Relaxed structures from a DFT study of Co(CH2CHCH2)(CO) adsorbed on Co(0001)

They can include metastable forms and reference structures, such as a clean host or a free molecule. Learned potentials proposed many of the starting structures, and made any amorphous part.

A slab (C4Co65H5O, net moment 104.3 μB), relaxed in rev-vdW-DF2 with the first 32 atoms held:
75
Lattice="9.913 0 0 -4.9565 8.5849 0 0 0 22.5" pbc="T T F"
Co 0 1.431 6
Co 2.478 1.431 6
Co 4.957 1.431 6
Co 7.435 1.431 6
Co -1.239 3.577 6
Co 1.239 3.577 6
Co 3.717 3.577 6
Co 6.196 3.577 6
Co -2.478 5.723 6
Co 0 5.723 6
Co 2.478 5.723 6
Co 4.957 5.723 6
Co -3.717 7.87 6
Co -1.239 7.87 6
Co 1.239 7.87 6
Co 3.717 7.87 6
Co 1.239 0.715 8.001
Co 3.717 0.715 8.001
Co 6.196 0.715 8.001
Co 8.674 0.715 8.001
Co 0 2.862 8.001
Co 2.478 2.862 8.001
Co 4.957 2.862 8.001
Co 7.435 2.862 8.001
Co -1.239 5.008 8.001
Co 1.239 5.008 8.001
Co 3.717 5.008 8.001
Co 6.196 5.008 8.001
Co -2.478 7.154 8.001
Co 0 7.154 8.001
Co 2.478 7.154 8.001
Co 4.957 7.154 8.001
Co 0.034 1.426 10.007
Co 2.491 1.426 10.035
Co 4.979 1.42 10.045
Co 7.431 1.425 10.025
Co -1.234 3.568 10.03
Co 1.248 3.572 10.027
Co 3.733 3.569 10.033
Co 6.199 3.579 10.034
Co -2.473 5.722 10.037
Co 0.008 5.721 10.032
Co 2.49 5.703 10.003
Co -1.245 7.857 10.042
Co 1.239 7.872 10.044
Co 4.958 5.751 10.069
Co -3.728 7.864 10.068
Co 3.727 7.859 10.056
Co 3.748 0.732 11.943
Co 8.695 0.824 11.929
Co 1.262 0.736 12.007
Co 4.971 2.848 11.979
Co 0.004 2.873 11.962
Co 2.492 2.865 11.965
Co 7.426 2.869 11.982
Co -1.244 4.994 11.959
Co 1.236 4.972 11.955
Co 3.719 4.996 11.965
Co 6.178 4.988 11.962
Co -2.505 7.129 12.002
Co -0.032 7.125 11.999
Co 2.422 7.054 11.968
Co 6.224 0.706 12.113
Co 4.916 7.2 12.185
C 1.204 7.957 13.484
C -3.609 7.894 13.678
Co 3.08 8.319 13.758
H 1.57 0.389 13.917
H -2.678 7.297 13.918
C 5.162 7.433 14.471
O 0.582 7.582 14.464
H 5.102 6.359 14.678
C 4.356 8.308 15.25
H -0.272 0.762 15.377
H 3.794 7.881 16.089

A slab (C4Co65H5O, net moment 104.2 μB), relaxed in rev-vdW-DF2 with the first 32 atoms held:
75
Lattice="9.913 0 0 -4.9565 8.5849 0 0 0 22.5" pbc="T T F"
Co 0 1.431 6
Co 2.478 1.431 6
Co 4.957 1.431 6
Co 7.435 1.431 6
Co -1.239 3.577 6
Co 1.239 3.577 6
Co 3.717 3.577 6
Co 6.196 3.577 6
Co -2.478 5.723 6
Co 0 5.723 6
Co 2.478 5.723 6
Co 4.957 5.723 6
Co -3.717 7.87 6
Co -1.239 7.87 6
Co 1.239 7.87 6
Co 3.717 7.87 6
Co 1.239 0.715 8.001
Co 3.717 0.715 8.001
Co 6.196 0.715 8.001
Co 8.674 0.715 8.001
Co 0 2.862 8.001
Co 2.478 2.862 8.001
Co 4.957 2.862 8.001
Co 7.435 2.862 8.001
Co -1.239 5.008 8.001
Co 1.239 5.008 8.001
Co 3.717 5.008 8.001
Co 6.196 5.008 8.001
Co -2.478 7.154 8.001
Co 0 7.154 8.001
Co 2.478 7.154 8.001
Co 4.957 7.154 8.001
Co 0.007 1.433 10.022
Co 2.476 1.426 10.031
Co 7.436 1.428 10.047
Co -1.241 3.577 10.035
Co 1.247 3.58 10.027
Co 3.736 3.561 10.044
Co -2.46 5.735 9.995
Co 0.001 5.727 10.03
Co 4.965 5.719 10.035
Co 2.458 5.751 10.002
Co -3.721 7.86 10.039
Co -1.232 7.878 10.035
Co 1.241 7.886 10.038
Co 4.962 1.45 10.077
Co 6.197 3.565 10.058
Co 3.723 7.853 10.051
Co 8.714 0.691 11.945
Co 3.606 4.967 11.922
Co 6.279 5.024 11.947
Co 1.229 0.689 11.97
Co 3.694 0.712 11.968
Co 6.184 0.724 12.023
Co 2.468 2.837 11.968
Co 7.468 2.841 12.013
Co 0.013 2.853 11.962
Co -1.23 5.011 11.96
Co 1.207 4.998 11.963
Co -2.47 7.156 11.973
Co 0.011 7.155 11.965
Co 4.957 7.11 12.084
Co 2.486 7.154 12.058
Co 4.99 2.922 12.18
C 3.656 6.55 13.435
C 6.26 2.108 13.684
Co 4.92 5.011 13.764
H 7.298 2.484 13.926
H 6.23 1.014 13.963
C 5.268 2.865 14.481
H 4.317 2.353 14.665
O 3.701 6.46 14.671
C 5.583 3.959 15.32
H 6.632 4.263 15.429
H 4.929 4.177 16.168

A slab (C4Co65H5O, net moment 104.1 μB), relaxed in rev-vdW-DF2 with the first 32 atoms held:
75
Lattice="9.913 0 0 -4.9565 8.5849 0 0 0 22.5" pbc="T T F"
Co 0 1.431 6
Co 2.478 1.431 6
Co 4.957 1.431 6
Co 7.435 1.431 6
Co -1.239 3.577 6
Co 1.239 3.577 6
Co 3.717 3.577 6
Co 6.196 3.577 6
Co -2.478 5.723 6
Co 0 5.723 6
Co 2.478 5.723 6
Co 4.957 5.723 6
Co -3.717 7.87 6
Co -1.239 7.87 6
Co 1.239 7.87 6
Co 3.717 7.87 6
Co 1.239 0.715 8.001
Co 3.717 0.715 8.001
Co 6.196 0.715 8.001
Co 8.674 0.715 8.001
Co 0 2.862 8.001
Co 2.478 2.862 8.001
Co 4.957 2.862 8.001
Co 7.435 2.862 8.001
Co -1.239 5.008 8.001
Co 1.239 5.008 8.001
Co 3.717 5.008 8.001
Co 6.196 5.008 8.001
Co -2.478 7.154 8.001
Co 0 7.154 8.001
Co 2.478 7.154 8.001
Co 4.957 7.154 8.001
Co 0.001 1.446 10.033
Co 7.445 1.446 10.029
Co 6.188 3.569 10.046
Co -2.467 5.717 10.025
Co -0.001 5.713 10.049
Co 2.477 5.722 10.029
Co 4.964 5.724 10.024
Co -3.731 7.888 9.984
Co -1.231 7.873 10.036
Co 1.251 7.877 10.002
Co 3.717 7.875 10.029
Co 2.5 1.415 10.069
Co 4.949 1.421 10.072
Co -1.232 3.599 10.057
Co 1.253 3.567 10.052
Co 3.72 3.567 10.051
Co 6.251 0.707 11.948
Co 3.724 5.028 11.948
Co -2.596 7.153 11.914
Co 1.204 0.705 11.954
Co 8.679 0.724 11.972
Co 2.48 2.827 12.017
Co 4.959 2.85 12.02
Co -0.008 2.863 11.98
Co 7.449 2.885 11.98
Co 1.267 4.99 12.003
Co 6.2 5.004 11.973
Co 0.116 7.145 11.972
Co 4.943 7.147 11.961
Co 2.51 7.162 11.957
Co 3.758 0.685 12.143
Co -1.243 5.044 12.121
C -0.11 5.778 13.505
C 3.747 2.101 13.688
Co -1.381 7.262 13.725
H 4.614 2.799 13.903
H 2.805 2.622 14.01
C 3.969 0.839 14.418
O 0.426 5.475 14.555
H 5.01 0.684 14.727
C 2.98 0.034 15.048
H 1.927 0.322 14.959
H -1.704 8.105 15.98

A slab (C4Co65H5O, net moment 104.2 μB), relaxed in rev-vdW-DF2 with the first 32 atoms held:
75
Lattice="9.913 0 0 -4.9565 8.5849 0 0 0 22.5" pbc="T T F"
Co 0 1.431 6
Co 2.478 1.431 6
Co 4.957 1.431 6
Co 7.435 1.431 6
Co -1.239 3.577 6
Co 1.239 3.577 6
Co 3.717 3.577 6
Co 6.196 3.577 6
Co -2.478 5.723 6
Co 0 5.723 6
Co 2.478 5.723 6
Co 4.957 5.723 6
Co -3.717 7.87 6
Co -1.239 7.87 6
Co 1.239 7.87 6
Co 3.717 7.87 6
Co 1.239 0.715 8.001
Co 3.717 0.715 8.001
Co 6.196 0.715 8.001
Co 8.674 0.715 8.001
Co 0 2.862 8.001
Co 2.478 2.862 8.001
Co 4.957 2.862 8.001
Co 7.435 2.862 8.001
Co -1.239 5.008 8.001
Co 1.239 5.008 8.001
Co 3.717 5.008 8.001
Co 6.196 5.008 8.001
Co -2.478 7.154 8.001
Co 0 7.154 8.001
Co 2.478 7.154 8.001
Co 4.957 7.154 8.001
Co 0.001 1.432 10.029
Co 4.96 1.431 10.044
Co 7.443 1.435 10.021
Co -1.23 3.582 10.029
Co 1.267 3.565 10.045
Co 6.191 3.577 10.037
Co -2.476 5.725 10.034
Co -0.005 5.73 10.007
Co 2.484 5.725 10.026
Co 4.967 5.73 10.009
Co -3.713 7.875 10.03
Co -1.237 7.879 10.04
Co 1.253 7.856 10.037
Co 3.71 7.86 10.047
Co 2.488 1.453 10.08
Co 3.712 3.572 10.061
Co 6.226 0.713 11.935
Co 1.215 0.711 11.96
Co 3.718 0.708 12.01
Co 8.685 0.728 11.965
Co -0.006 2.857 11.967
Co 4.981 2.851 12.009
Co 7.446 2.864 11.963
Co -1.257 5.005 11.97
Co 1.159 4.988 11.958
Co 3.771 5.031 11.962
Co 6.201 5.009 11.968
Co -0.014 7.147 11.962
Co -2.485 7.151 11.968
Co 4.971 7.16 11.972
Co 2.476 7.196 12.092
Co 2.491 2.883 12.189
C 3.758 1.998 13.701
Co 2.398 5.41 13.755
H 3.77 0.883 13.901
C 2.179 7.359 13.857
H 4.747 2.442 13.992
C 2.64 2.659 14.332
H 1.746 2.059 14.536
O 1.983 7.874 14.91
C 2.756 3.933 14.99
H 3.777 4.214 15.303
H 1.988 4.136 15.754
